Relaxed point defects in Mg2SSe (R-3m)

Each is one defect in a periodic cell, named by the atoms that it adds and removes. Nearby atoms may have rearranged, and its site needn't be the most stable one. Unless it was free, the lattice is the bulk crystal's, which may come from another functional.

S in place of one Mg atom (Mg23S13Se12, charge -3, atomic moments summing to 0.6 μB), loosely relaxed in r2SCAN+rVV10:
48
Lattice="-7.5282 2.1732 -6.1488 -1.882 -7.6062 -6.1488 -9.4102 1.0866 6.1488" pbc="T T T"
Se -9.326 -3.113 -9.606
Mg -11.195 -2.191 -7.681
Mg -5.655 -5.464 -7.614
Mg -7.776 -2.464 -7.583
S -9.984 -4.038 -6.783
S -15.238 -4.321 -6.204
S -13.099 -1.131 -6.169
S -9.275 -0.919 -6.136
S -7.095 -4.318 -6.001
S -12.073 -4.762 -5.825
Mg -7.548 -6.481 -4.781
Mg -3.723 -6.543 -4.662
Mg -16.96 -3.288 -4.729
Mg -9.258 -3.238 -4.694
Mg -5.466 -3.225 -4.655
Mg -11.214 -0.002 -4.678
Mg -13.3 -3.207 -4.588
Mg -7.467 0.066 -4.65
Se -9.395 -5.435 -3.142
Se -11.254 -2.21 -3.149
Se -7.464 -2.169 -3.093
Se -3.733 -2.166 -3.053
Se -15.076 -2.137 -3.094
Se -13.181 1.067 -3.104
Se -9.42 1.072 -3.116
Se -5.606 1.089 -3.111
Se -5.587 -5.471 -3.034
Se -13.234 -5.492 -2.938
Mg -11.325 2.07 -1.591
Mg -7.47 -4.368 -1.516
Mg -11.254 -4.349 -1.519
Mg -13.198 -1.126 -1.498
Mg -1.852 -1.086 -1.454
Mg -9.336 -1.016 -1.521
Mg -5.66 -1.014 -1.475
Mg -15.084 2.137 -1.501
S -9.311 -3.236 -0.153
S -11.287 -6.505 -0.063
S -13.096 -3.287 -0.089
S -11.368 -0.145 -0.058
S -7.515 -0.108 0.048
S -15.003 0.021 -0.009
S -3.774 -0.03 0.028
Mg -11.236 -2.153 1.322
Mg -7.519 -2.183 1.411
Mg -9.375 0.949 1.491
Mg -13.174 1.149 1.453
Se -9.394 -1.115 3.067

Se in place of one Mg atom (Mg23S12Se13, charge +2), loosely relaxed in r2SCAN+rVV10:
48
Lattice="-7.5282 2.1732 -6.1488 -1.882 -7.6062 -6.1488 -9.4102 1.0866 6.1488" pbc="T T T"
S -9.41 -5.432 -12.269
Se -9.404 -3.328 -9.149
Se -9.412 -5.434 -7.79
Mg -5.602 -5.414 -7.572
Mg -11.343 -2.151 -7.598
Mg -7.489 -2.145 -7.572
S -15.067 -4.362 -6.128
S -11.31 -4.336 -6.144
S -7.514 -4.338 -6.145
S -9.427 -1.073 -6.135
Mg -11.414 -0.07 -4.787
Mg -7.535 -6.515 -4.665
Mg -3.805 -6.498 -4.739
Mg -9.411 -3.266 -4.664
Mg -16.902 -3.238 -4.737
Mg -7.532 -0.046 -4.739
Mg -13.225 -3.244 -4.624
Mg -5.6 -3.231 -4.628
Se -13.214 -5.436 -3.083
Se -9.431 -5.444 -3.064
Se -5.637 -5.43 -3.084
Se -7.524 -2.167 -3.083
Se -3.741 -2.159 -3.073
Se -11.276 -2.142 -3.095
Se -13.141 1.086 -3.097
Se -15.078 -2.185 -3.041
Se -9.336 1.13 -3.01
Se -5.705 1.125 -3
Mg -7.556 -4.361 -1.505
Mg -11.293 -4.346 -1.484
Mg -13.168 -1.081 -1.512
Mg -9.385 -1.144 -1.463
Mg -1.87 -1.08 -1.46
Mg -15.058 2.173 -1.484
Mg -11.331 2.225 -1.464
Mg -5.655 -1.142 -1.45
S -11.257 0.022 -0.06
S -9.431 -3.257 0.024
S -5.703 -3.291 -0.017
S -13.141 -3.241 0.024
S -15.025 0.02 0.023
S -7.531 -0.018 0.004
S -3.763 -0.022 0.015
Mg -11.283 -2.038 1.369
Mg -13.054 1.029 1.369
Mg -7.541 -2.224 1.524
Mg -9.401 1.092 1.477
Se -9.433 -1.124 3.063

Se in place of one Mg atom (Mg23S12Se13, charge -2), relaxed in r2SCAN+rVV10:
48
Lattice="-7.5282 2.1732 -6.1488 -1.882 -7.6062 -6.1488 -9.4102 1.0866 6.1488" pbc="T T T"
Se -9.424 -3.228 -9.282
Mg -5.562 -5.547 -7.788
Mg -7.59 -2.039 -7.791
Mg -11.289 -2.286 -7.652
S -6.753 -3.892 -6.476
Se -8.611 -4.979 -6.274
S -15.136 -4.324 -6.198
S -9.424 -1.141 -6.177
S -11.612 -4.324 -6.122
S -7.612 2.125 -6.139
Mg -17.009 -3.3 -4.65
Mg -13.265 -3.237 -4.739
Mg -11.283 0.005 -4.693
Mg -3.766 -6.541 -4.635
Mg -9.615 -3.284 -4.644
Mg -7.548 0.01 -4.634
Mg -5.518 -3.184 -4.535
Se -5.728 -5.449 -3.164
Se -7.586 -2.235 -3.164
Se -15.015 -2.148 -3.221
Se -13.147 -5.486 -3.106
Se -11.347 -2.176 -3.072
Se -13.205 1.04 -3.071
Se -9.465 1.056 -3.126
Se -5.624 1.061 -3.134
Se -9.514 -5.492 -3.005
Se -3.75 -2.165 -3.041
Mg -11.306 -4.38 -1.458
Mg -7.558 -4.362 -1.509
Mg -13.221 -1.114 -1.46
Mg -9.449 -1.081 -1.524
Mg -1.914 -1.104 -1.454
Mg -5.745 -1.025 -1.503
Mg -11.307 2.139 -1.523
Mg -15.093 2.179 -1.457
S -5.618 -3.242 -0.098
S -13.062 -3.267 -0.031
S -9.431 -3.339 -0.049
S -7.671 -0.286 0.027
S -11.344 -0.029 -0.012
S -3.817 0.016 -0.029
S -15.006 0.101 -0.031
Mg -9.419 1.084 1.343
Mg -7.555 -2.261 1.41
Mg -11.278 -2.22 1.456
Mg -5.764 0.919 1.51
Mg -13.208 1.123 1.456
Se -9.443 -1.034 3.042

Se in place of one Mg atom (Mg23S12Se13, charge -4), loosely relaxed in r2SCAN+rVV10:
48
Lattice="-7.5282 2.1732 -6.1488 -1.882 -7.6062 -6.1488 -9.4102 1.0866 6.1488" pbc="T T T"
Se -9.365 -3.019 -9.563
Mg -5.706 -5.491 -7.562
Mg -7.702 -2.309 -7.593
Mg -11.109 -2.676 -7.53
Se -9.85 -5.047 -7.215
S -9.435 -1.223 -6.201
S -15.279 -4.259 -6.123
S -7.131 -4.275 -5.953
S -12.021 -4.062 -5.594
Mg -9.512 -3.574 -5.057
Mg -7.56 -6.545 -4.764
Mg -3.719 -6.556 -4.662
Mg -17.066 -3.317 -4.689
Mg -11.409 -0.122 -4.721
Mg -7.438 -0.048 -4.654
Mg -5.469 -3.239 -4.587
Mg -13.614 -3.173 -4.33
Se -9.491 0.87 -3.396
Se -9.399 -5.419 -3.132
Se -7.518 -2.232 -3.119
Se -3.735 -2.159 -3.065
Se -5.601 1.06 -3.125
Se -5.576 -5.517 -3.01
Se -11.317 -2.145 -2.979
Se -13.136 1.126 -3.012
Se -13.245 -5.459 -2.91
Se -15.204 -2.056 -2.922
Mg -7.473 -4.355 -1.463
Mg -11.297 -4.328 -1.506
Mg -9.314 -1.086 -1.544
Mg -5.702 -1.083 -1.505
Mg -1.915 -1.143 -1.472
Mg -13.13 -1.021 -1.45
Mg -15.054 2.167 -1.498
Mg -10.626 2.187 -1.472
S -9.379 -3.272 -0.095
S -0.062 -0.046 -0.055
S -13.106 -3.22 -0.036
S -5.668 -3.221 -0.03
S -15.015 0.033 -0.007
S -3.796 -0.037 0.018
S -11.231 0.107 0.001
S -7.494 -0.313 0.115
Mg -9.169 1.301 1.107
Mg -11.198 -2.024 1.359
Mg -7.507 -2.219 1.543
Mg -13.164 1.161 1.492
Se -9.407 -1.04 3.103

Se in place of one Mg atom (Mg23S12Se13, charge +1, atomic moments summing to 0.7 μB), loosely relaxed in r2SCAN+rVV10:
48
Lattice="-7.5282 2.1732 -6.1488 -1.882 -7.6062 -6.1488 -9.4102 1.0866 6.1488" pbc="T T T"
Se -9.398 -3.349 -9.148
Se -9.448 -5.419 -7.799
Mg -5.64 -5.446 -7.62
Mg -11.352 -2.181 -7.567
Mg -7.495 -2.154 -7.578
S -15.085 -4.339 -6.173
S -7.504 -4.338 -6.147
S -9.417 -1.067 -6.122
S -7.532 2.165 -6.124
S -11.472 -4.228 -6.012
Mg -11.416 -0.067 -4.783
Mg -7.535 -6.513 -4.679
Mg -3.799 -6.498 -4.744
Mg -16.9 -3.298 -4.711
Mg -9.446 -3.271 -4.681
Mg -7.477 -0.035 -4.713
Mg -13.246 -3.238 -4.606
Mg -5.61 -3.242 -4.647
Se -5.504 0.99 -3.177
Se -9.416 -5.441 -3.072
Se -5.632 -5.433 -3.095
Se -15.071 -2.181 -3.056
Se -7.533 -2.176 -3.086
Se -3.719 -2.228 -3.064
Se -11.27 -2.109 -3.06
Se -13.134 1.094 -3.088
Se -13.166 -5.44 -3.041
Se -9.328 1.139 -2.996
Mg -7.541 -4.359 -1.502
Mg -11.287 -4.345 -1.485
Mg -13.171 -1.079 -1.502
Mg -5.654 -1.099 -1.496
Mg -1.875 -1.086 -1.467
Mg -15.058 2.169 -1.482
Mg -9.385 -1.132 -1.446
Mg -11.315 2.252 -1.434
S -13.146 -3.251 0.012
S -9.44 -3.269 0.028
S -5.718 -3.239 -0.022
S -15.028 -0.019 -0.017
S -11.273 0.037 -0.031
S -7.543 -0.013 0.01
S -3.761 -0.03 0.019
Mg -11.285 -2.052 1.375
Mg -13.079 1.052 1.414
Mg -7.541 -2.197 1.51
Mg -9.411 1.135 1.467
Se -9.424 -1.118 3.063

Se in place of one Mg atom (Mg23S12Se13, charge -1, atomic moments summing to 0.6 μB), loosely relaxed in r2SCAN+rVV10:
48
Lattice="-7.5282 2.1732 -6.1488 -1.882 -7.6062 -6.1488 -9.4102 1.0866 6.1488" pbc="T T T"
Se -9.423 -3.221 -9.246
Mg -5.53 -5.548 -7.756
Mg -7.579 -2.006 -7.766
Mg -11.321 -2.276 -7.646
Se -8.617 -5.008 -6.386
S -6.806 -3.908 -6.444
S -15.155 -4.326 -6.199
S -9.422 -1.129 -6.18
S -11.613 -4.317 -6.102
Mg -17.016 -3.3 -4.657
Mg -13.275 -3.239 -4.72
Mg -9.654 -3.211 -4.688
Mg -11.284 0.005 -4.687
Mg -3.76 -6.542 -4.633
Mg -7.55 0.016 -4.633
Mg -5.516 -3.186 -4.515
Se -5.733 -5.457 -3.165
Se -9.438 -5.446 -3.158
Se -15.036 -2.162 -3.173
Se -7.591 -2.236 -3.167
Se -13.15 -5.47 -3.097
Se -11.359 -2.171 -3.063
Se -13.207 1.027 -3.062
Se -9.467 1.054 -3.131
Se -5.626 1.063 -3.09
Se -3.751 -2.163 -3.039
Mg -11.299 -4.363 -1.485
Mg -7.545 -4.355 -1.504
Mg -9.447 -1.085 -1.524
Mg -5.751 -1.061 -1.495
Mg -1.903 -1.098 -1.461
Mg -11.305 2.142 -1.521
Mg -15.074 2.178 -1.485
Mg -13.214 -1.109 -1.436
S -9.443 -3.355 -0.053
S -5.634 -3.253 -0.071
S -13.074 -3.272 -0.002
S -7.672 -0.3 0.042
S -11.339 -0.025 -0.014
S -3.805 0.013 -0.032
S -0.053 -0.031 -0.029
S -15.017 0.097 0.002
Mg -9.438 1.072 1.341
Mg -7.564 -2.273 1.428
Mg -11.271 -2.203 1.454
Mg -5.724 0.846 1.464
Mg -13.189 1.123 1.457
Se -9.43 -1.041 3.049

Se in place of one Mg atom (Mg23S12Se13, charge -3, atomic moments summing to 0.6 μB), relaxed in r2SCAN+rVV10:
48
Lattice="-7.5282 2.1732 -6.1488 -1.882 -7.6062 -6.1488 -9.4102 1.0866 6.1488" pbc="T T T"
Se -9.322 -3.1 -9.598
Mg -11.186 -2.202 -7.685
Mg -5.653 -5.491 -7.601
Mg -7.73 -2.448 -7.57
Se -9.949 -4.234 -6.834
S -15.26 -4.325 -6.194
S -13.108 -1.137 -6.164
S -9.292 -0.959 -6.142
S -7.061 -4.326 -5.984
S -12.156 -4.793 -5.793
Mg -7.556 -6.491 -4.77
Mg -16.974 -3.313 -4.717
Mg -9.256 -3.244 -4.66
Mg -11.242 -0.028 -4.673
Mg -3.727 -6.551 -4.648
Mg -13.321 -3.185 -4.564
Mg -5.448 -3.229 -4.628
Mg -7.47 0.043 -4.643
Se -9.394 -5.451 -3.121
Se -11.26 -2.231 -3.138
Se -7.461 -2.178 -3.076
Se -15.103 -2.14 -3.071
Se -9.431 1.039 -3.13
Se -13.203 1.051 -3.096
Se -5.624 1.084 -3.086
Se -5.593 -5.487 -3.024
Se -3.729 -2.168 -3.037
Se -13.241 -5.505 -2.92
Mg -11.335 2.049 -1.608
Mg -11.262 -4.366 -1.507
Mg -7.474 -4.381 -1.503
Mg -13.203 -1.139 -1.491
Mg -9.34 -1.035 -1.511
Mg -5.661 -1.024 -1.469
Mg -15.095 2.128 -1.486
Mg -1.864 -1.096 -1.435
S -13.094 -3.297 -0.079
S -9.316 -3.253 -0.146
S -11.377 -0.149 -0.061
S -3.792 -0.05 0.049
S -15.02 0.003 -0.011
S -7.513 -0.137 0.054
Mg -11.237 -2.146 1.313
Mg -7.535 -2.2 1.425
Mg -9.364 0.936 1.505
Mg -13.186 1.151 1.466
Se -9.406 -1.133 3.09
S -9.424 1.082 6.109

Mg in place of one S atom (Mg25S11Se12, charge +2), relaxed in r2SCAN+rVV10:
48
Lattice="-7.5282 2.1732 -6.1488 -1.882 -7.6062 -6.1488 -9.4102 1.0866 6.1488" pbc="T T T"
Se -9.41 -3.259 -9.254
Mg -9.398 -5.43 -7.639
Mg -5.655 -5.428 -7.629
Mg -11.336 -2.243 -7.634
Mg -7.524 -2.19 -7.628
S -9.404 -1.097 -6.176
S -15.01 -4.374 -6.096
S -11.282 -4.354 -6.11
S -7.562 -4.371 -6.139
S -3.767 -4.338 -6.147
S -5.637 -1.101 -6.147
Mg -11.217 0.04 -4.768
Mg -7.546 -6.526 -4.67
Mg -9.421 -3.278 -4.67
Mg -5.736 -3.315 -4.713
Mg -13.154 -3.236 -4.672
Mg -3.809 -6.477 -4.637
Mg -16.909 -3.247 -4.642
Mg -7.51 -0.067 -4.637
Se -3.904 -2.258 -3.188
Se -11.28 -2.039 -3.17
Se -13.049 1.024 -3.17
Se -5.689 -5.465 -3.076
Se -15.045 -2.17 -3.073
Se -7.574 -2.2 -3.076
Se -9.352 1.116 -3.117
Se -5.642 1.08 -3.105
Se -13.092 -5.474 -2.904
Se -9.47 -5.471 -2.883
Mg -2.323 -1.347 -1.587
Mg -11.266 -3.838 -1.523
Mg -13.184 -1.096 -1.458
Mg -5.724 -1.095 -1.485
Mg -9.376 -1.015 -1.475
Mg -14.601 1.935 -1.522
Mg -11.21 2.161 -1.475
Mg -7.507 -4.338 -1.439
S -5.644 -3.262 -0.024
S -11.281 0.003 0.021
S -7.527 0.007 0.039
S -3.766 0.004 -0.028
S -9.408 -3.211 0.054
Mg -11.298 -2.164 1.498
Mg -7.494 -2.174 1.477
Mg -13.165 1.072 1.498
Mg -9.41 1.083 1.482
Se -9.401 -1 3.245
Mg -9.422 1.077 5.103

Mg in place of one S atom (Mg25S11Se12, charge +4), loosely relaxed in r2SCAN+rVV10:
48
Lattice="-7.5282 2.1732 -6.1488 -1.882 -7.6062 -6.1488 -9.4102 1.0866 6.1488" pbc="T T T"
Mg -9.656 -4.706 -10.722
Se -9.248 -3.098 -9.006
Mg -5.582 -5.497 -7.66
Mg -11.313 -2.176 -7.651
Mg -9.36 -5.38 -7.597
Mg -7.375 -2.132 -7.606
S -15.004 -4.402 -6.193
S -11.235 -4.361 -6.166
S -9.357 -1.007 -6.213
S -7.432 -4.401 -6.144
S -13.205 -1.161 -6.149
S -3.47 -5.099 -5.941
Mg -11.299 -0.072 -4.862
Mg -4.853 -6.681 -4.684
Mg -7.84 -6.442 -4.714
Mg -13.032 -3.291 -4.698
Mg -9.4 -3.276 -4.73
Mg -5.713 -3.297 -4.662
Mg -7.507 -0.346 -4.666
Mg -16.253 -3.052 -4.574
Se -5.833 1.304 -3.456
Se -9.349 1.249 -3.366
Se -3.857 -2.219 -3.251
Se -13.027 1.187 -3.249
Se -13.178 -5.481 -3.1
Se -7.588 -2.235 -3.055
Se -11.21 -2.083 -3.118
Se -9.508 -5.449 -2.989
Se -5.777 -5.327 -2.964
Se -14.778 -2.146 -2.887
Mg -2.076 -1.25 -1.751
Mg -11.322 -4.177 -1.701
Mg -14.809 2.061 -1.65
Mg -13.012 -0.812 -1.609
Mg -5.776 -1.271 -1.518
Mg -11.214 2.229 -1.462
Mg -7.609 -4.384 -1.429
Mg -9.403 -1.14 -1.443
S -3.97 -0.136 -0.335
S -14.989 -0.006 -0.051
S -11.256 -0.047 -0.058
S -7.582 0.006 -0.115
S -9.395 -3.371 0.08
Mg -13.162 1.09 1.426
Mg -9.432 1.063 1.444
Mg -11.253 -2.236 1.507
Mg -7.472 -2.121 1.464
Se -9.332 -1.033 3.112

Mg in place of one S atom (Mg25S11Se12, charge -2), loosely relaxed in r2SCAN+rVV10:
48
Lattice="-7.5282 2.1732 -6.1488 -1.882 -7.6062 -6.1488 -9.4102 1.0866 6.1488" pbc="T T T"
Se -9.394 -3.267 -9.272
Mg -9.376 -5.418 -7.685
Mg -5.64 -5.445 -7.657
Mg -11.302 -2.263 -7.652
Mg -7.534 -2.17 -7.657
S -11.254 -4.423 -6.154
S -14.812 -4.336 -6.159
S -7.521 -4.345 -6.186
S -3.838 -4.233 -6.15
S -9.537 -1.3 -6.141
S -5.579 -1.213 -6.149
Mg -3.772 -6.541 -4.879
Mg -16.937 -3.268 -4.911
Mg -7.539 0.003 -4.88
Mg -7.6 -6.485 -4.682
Mg -9.411 -3.343 -4.685
Mg -5.653 -3.267 -4.697
Mg -11.285 0.001 -4.694
Mg -13.121 -3.291 -4.65
Se -5.618 -5.457 -3.129
Se -9.386 -5.423 -3.07
Se -15.078 -2.189 -3.141
Se -11.293 -2.155 -3.069
Se -3.792 -2.193 -3.065
Se -7.533 -2.143 -3.13
Se -13.159 1.07 -3.068
Se -9.396 1.091 -3.109
Se -5.639 1.094 -3.12
Se -13.151 -5.452 -3.023
Mg -7.503 -4.336 -1.495
Mg -13.218 -1.116 -1.478
Mg -5.728 -1.06 -1.501
Mg -9.384 -1.006 -1.484
Mg -11.206 2.149 -1.485
Mg -11.238 -4.065 -1.321
Mg -2.166 -1.251 -1.306
Mg -14.786 2.074 -1.316
S -5.641 -3.262 -0.02
S -9.276 -3.06 -0.008
S -11.292 -0.006 0.008
S -4.014 -0.009 0.011
S -7.575 0.065 -0.007
Mg -11.263 -2.162 1.508
Mg -7.527 -2.116 1.5
Mg -13.144 1.099 1.507
Mg -9.431 1.07 1.529
Se -9.412 -1.063 3.13
Mg -9.437 1.072 5.723

Mg in place of one S atom (Mg25S11Se12, charge +3, atomic moments summing to 0.3 μB), loosely relaxed in r2SCAN+rVV10:
48
Lattice="-7.5282 2.1732 -6.1488 -1.882 -7.6062 -6.1488 -9.4102 1.0866 6.1488" pbc="T T T"
Se -9.415 -3.274 -9.277
Mg -9.393 -5.427 -7.64
Mg -5.675 -5.427 -7.617
Mg -11.342 -2.254 -7.636
Mg -7.534 -2.208 -7.616
S -9.395 -1.088 -6.175
S -15.018 -4.36 -6.065
S -11.28 -4.358 -6.114
S -7.564 -4.372 -6.128
S -3.762 -4.361 -6.141
S -5.654 -1.084 -6.141
Mg -11.218 0.039 -4.754
Mg -7.539 -6.546 -4.684
Mg -9.435 -3.262 -4.684
Mg -5.751 -3.324 -4.702
Mg -13.134 -3.214 -4.676
Mg -3.907 -6.417 -4.577
Mg -7.508 -0.181 -4.577
Mg -16.8 -3.184 -4.55
Se -3.917 -2.266 -3.182
Se -11.272 -2.042 -3.159
Se -13.048 1.033 -3.159
Se -9.326 1.131 -3.161
Se -5.658 1.083 -3.128
Se -5.735 -5.458 -3.043
Se -7.591 -2.243 -3.042
Se -15.005 -2.146 -3.025
Se -13.121 -5.465 -2.93
Se -9.462 -5.466 -2.87
Mg -2.384 -1.381 -1.556
Mg -11.243 -3.776 -1.475
Mg -5.737 -1.095 -1.487
Mg -9.372 -1 -1.482
Mg -14.536 1.924 -1.474
Mg -11.195 2.157 -1.482
Mg -7.503 -4.336 -1.383
Mg -13.166 -1.086 -1.442
S -5.626 -3.252 -0.017
S -11.285 0 0.014
S -7.529 0.011 0.035
S -3.753 0.006 -0.026
S -9.399 -3.225 0.084
Mg -9.417 1.079 1.415
Mg -11.313 -2.164 1.505
Mg -7.464 -2.167 1.472
Mg -13.173 1.059 1.506
Se -9.408 -1.031 3.22
Mg -9.429 1.072 4.659

Mg in place of one S atom (Mg25S11Se12, charge +1, atomic moments summing to 0.3 μB), loosely relaxed in r2SCAN+rVV10:
48
Lattice="-7.5282 2.1732 -6.1488 -1.882 -7.6062 -6.1488 -9.4102 1.0866 6.1488" pbc="T T T"
Se -9.407 -3.256 -9.248
Mg -9.397 -5.43 -7.649
Mg -5.653 -5.434 -7.627
Mg -11.323 -2.236 -7.632
Mg -7.529 -2.185 -7.627
S -9.422 -1.102 -6.173
S -14.989 -4.366 -6.109
S -11.28 -4.364 -6.122
S -7.57 -4.376 -6.129
S -3.824 -4.27 -6.145
S -5.607 -1.182 -6.146
Mg -7.559 -6.527 -4.653
Mg -3.737 -6.455 -4.735
Mg -13.161 -3.258 -4.676
Mg -9.428 -3.29 -4.654
Mg -5.725 -3.308 -4.702
Mg -16.911 -3.246 -4.656
Mg -11.235 0.029 -4.744
Mg -7.458 -0.013 -4.738
Se -5.669 -5.472 -3.092
Se -15.05 -2.173 -3.077
Se -7.57 -2.179 -3.092
Se -3.882 -2.246 -3.15
Se -11.292 -2.081 -3.142
Se -13.092 1.034 -3.142
Se -9.346 1.12 -3.146
Se -5.638 1.082 -3.1
Se -13.14 -5.481 -2.966
Se -9.474 -5.474 -2.894
Mg -2.259 -1.312 -1.58
Mg -7.51 -4.34 -1.459
Mg -11.328 -3.882 -1.451
Mg -13.183 -1.096 -1.459
Mg -5.712 -1.088 -1.484
Mg -9.379 -1.02 -1.489
Mg -14.675 1.903 -1.454
Mg -11.218 2.161 -1.489
S -5.639 -3.26 -0.031
S -9.388 -3.194 0.04
S -11.269 0.01 0.006
S -7.532 0.014 0.027
S -3.777 -0.01 -0.024
Mg -11.29 -2.156 1.502
Mg -7.516 -2.168 1.472
Mg -13.155 1.074 1.503
Mg -9.412 1.081 1.5
Se -9.43 -1.041 3.181
Mg -9.349 1.123 5.291

Mg in place of one S atom (Mg25S11Se12, charge -1, atomic moments summing to 0.3 μB), loosely relaxed in r2SCAN+rVV10:
48
Lattice="-7.5282 2.1732 -6.1488 -1.882 -7.6062 -6.1488 -9.4102 1.0866 6.1488" pbc="T T T"
Se -9.39 -3.247 -9.242
Mg -9.389 -5.425 -7.675
Mg -5.641 -5.439 -7.641
Mg -11.301 -2.239 -7.63
Mg -7.528 -2.172 -7.64
S -7.55 -4.363 -6.15
S -14.897 -4.349 -6.158
S -3.851 -4.217 -6.151
S -9.482 -1.214 -6.151
S -5.573 -1.232 -6.151
S -11.265 -4.397 -6.149
Mg -3.733 -6.441 -4.822
Mg -16.93 -3.257 -4.779
Mg -7.443 -0.019 -4.824
Mg -7.586 -6.507 -4.664
Mg -13.148 -3.293 -4.673
Mg -9.425 -3.323 -4.665
Mg -5.684 -3.285 -4.69
Mg -11.262 0.013 -4.717
Se -9.365 1.11 -3.158
Se -5.638 -5.458 -3.112
Se -15.067 -2.182 -3.123
Se -7.543 -2.159 -3.112
Se -3.816 -2.208 -3.095
Se -11.296 -2.137 -3.095
Se -13.142 1.058 -3.096
Se -5.622 1.091 -3.094
Se -13.174 -5.461 -3.036
Se -9.437 -5.453 -2.983
Mg -7.516 -4.343 -1.481
Mg -2.164 -1.255 -1.451
Mg -13.194 -1.102 -1.485
Mg -5.703 -1.068 -1.48
Mg -9.379 -1.016 -1.498
Mg -11.213 2.159 -1.498
Mg -11.328 -4.026 -1.365
Mg -14.796 1.975 -1.367
S -5.643 -3.263 -0.019
S -9.327 -3.123 -0.009
S -11.272 0.008 -0.016
S -7.556 0.044 0
S -3.904 -0.005 -0.001
Mg -11.27 -2.162 1.489
Mg -7.539 -2.139 1.476
Mg -13.149 1.093 1.49
Mg -9.424 1.075 1.523
Se -9.43 -1.08 3.112
Mg -9.404 1.087 5.689

Mg in place of one Se atom (Mg25S12Se11, charge +4), loosely relaxed in r2SCAN+rVV10:
48
Lattice="-7.5282 2.1732 -6.1488 -1.882 -7.6062 -6.1488 -9.4102 1.0866 6.1488" pbc="T T T"
Se -9.435 -3.259 -9.168
Mg -5.574 -5.503 -7.698
Mg -7.559 -2.064 -7.714
Mg -9.493 -5.461 -7.64
Mg -11.284 -2.106 -7.63
S -9.376 -0.988 -6.221
S -11.324 -4.378 -6.103
S -3.871 -4.367 -6.104
S -15.122 -4.314 -6.148
S -5.736 -1.161 -6.097
S -13.06 -0.983 -6.004
S -7.728 -4.555 -5.913
Mg -9.664 -2.944 -4.941
Mg -3.751 -6.546 -4.665
Mg -5.561 -3.234 -4.66
Mg -7.558 0.07 -4.697
Mg -17.007 -3.283 -4.612
Mg -13.183 -3.291 -4.601
Mg -11.228 0.054 -4.623
Mg -7.898 -4.827 -3.561
Se -13.056 -5.436 -3.106
Se -3.772 -2.171 -3.092
Se -9.43 1.056 -3.074
Se -13.29 1.324 -3.091
Se -5.639 -5.441 -2.953
Se -7.68 -2.411 -3.009
Se -15.106 -2.184 -3.024
Se -11.314 -2.221 -3.05
Se -5.678 1.03 -3.032
Mg -5.64 -1.191 -1.579
Mg -1.841 -1.065 -1.556
Mg -13.271 -1.128 -1.458
Mg -9.521 -1.127 -1.464
Mg -11.336 2.153 -1.446
Mg -11.483 -4.254 -1.298
Mg -15.106 2.001 -1.276
Mg -7.363 -4.182 -0.871
S -11.25 -6.477 -0.052
S -7.644 -0.088 -0.067
S -3.622 -0.055 -0.101
S -11.435 -0.038 -0.067
S -9.486 -3.295 0.023
Mg -5.576 0.591 0.943
Mg -9.624 0.972 1.259
Mg -11.331 -2.19 1.507
Mg -13.196 1.084 1.51
Mg -7.571 -2.144 1.565
Se -9.377 -0.966 3.038

Mg in place of one Se atom (Mg25S12Se11, charge -2), relaxed in r2SCAN+rVV10:
48
Lattice="-7.5282 2.1732 -6.1488 -1.882 -7.6062 -6.1488 -9.4102 1.0866 6.1488" pbc="T T T"
Se -9.44 -3.219 -9.226
Mg -9.403 -5.427 -7.661
Mg -5.592 -5.425 -7.669
Mg -11.371 -2.173 -7.687
Mg -7.499 -2.131 -7.668
S -11.4 -4.308 -6.338
S -7.49 -4.321 -6.304
S -9.425 -1.104 -6.166
S -14.953 -4.382 -5.961
S -7.566 2.152 -5.997
Mg -7.638 -6.572 -4.825
Mg -9.51 -3.329 -4.813
Mg -5.686 -3.281 -4.728
Mg -11.313 -0.013 -4.659
Mg -3.82 -6.521 -4.633
Mg -16.947 -3.264 -4.633
Mg -13.102 -3.286 -4.611
Mg -7.558 -0.041 -4.631
Mg -9.386 -5.428 -3.08
Se -5.762 -5.407 -3.127
Se -7.558 -2.268 -3.129
Se -15.029 -2.156 -3.083
Se -3.765 -2.172 -3.077
Se -11.325 -2.124 -3.074
Se -13.146 1.037 -3.077
Se -5.621 1.046 -3.074
Se -9.438 1.075 -3.069
Se -13.062 -5.455 -3.022
Mg -9.426 -1.164 -1.541
Mg -5.685 -1.152 -1.541
Mg -13.154 -1.072 -1.489
Mg -11.37 2.202 -1.541
Mg -1.844 -1.065 -1.424
Mg -7.631 -4.397 -1.252
Mg -11.168 -4.306 -1.343
Mg -14.965 2.252 -1.338
S -7.549 -0.11 -0.192
S -13.148 -3.257 0.012
S -5.666 -3.268 -0.014
S -15.043 0.021 0.015
S -11.271 0.013 0.014
S -3.788 -0.003 -0.018
S -9.393 -3.151 0.191
Mg -9.303 1.147 1.27
Mg -11.257 -2.106 1.536
Mg -7.515 -2.093 1.538
Mg -13.099 1.089 1.534
Se -9.38 -0.99 3.127
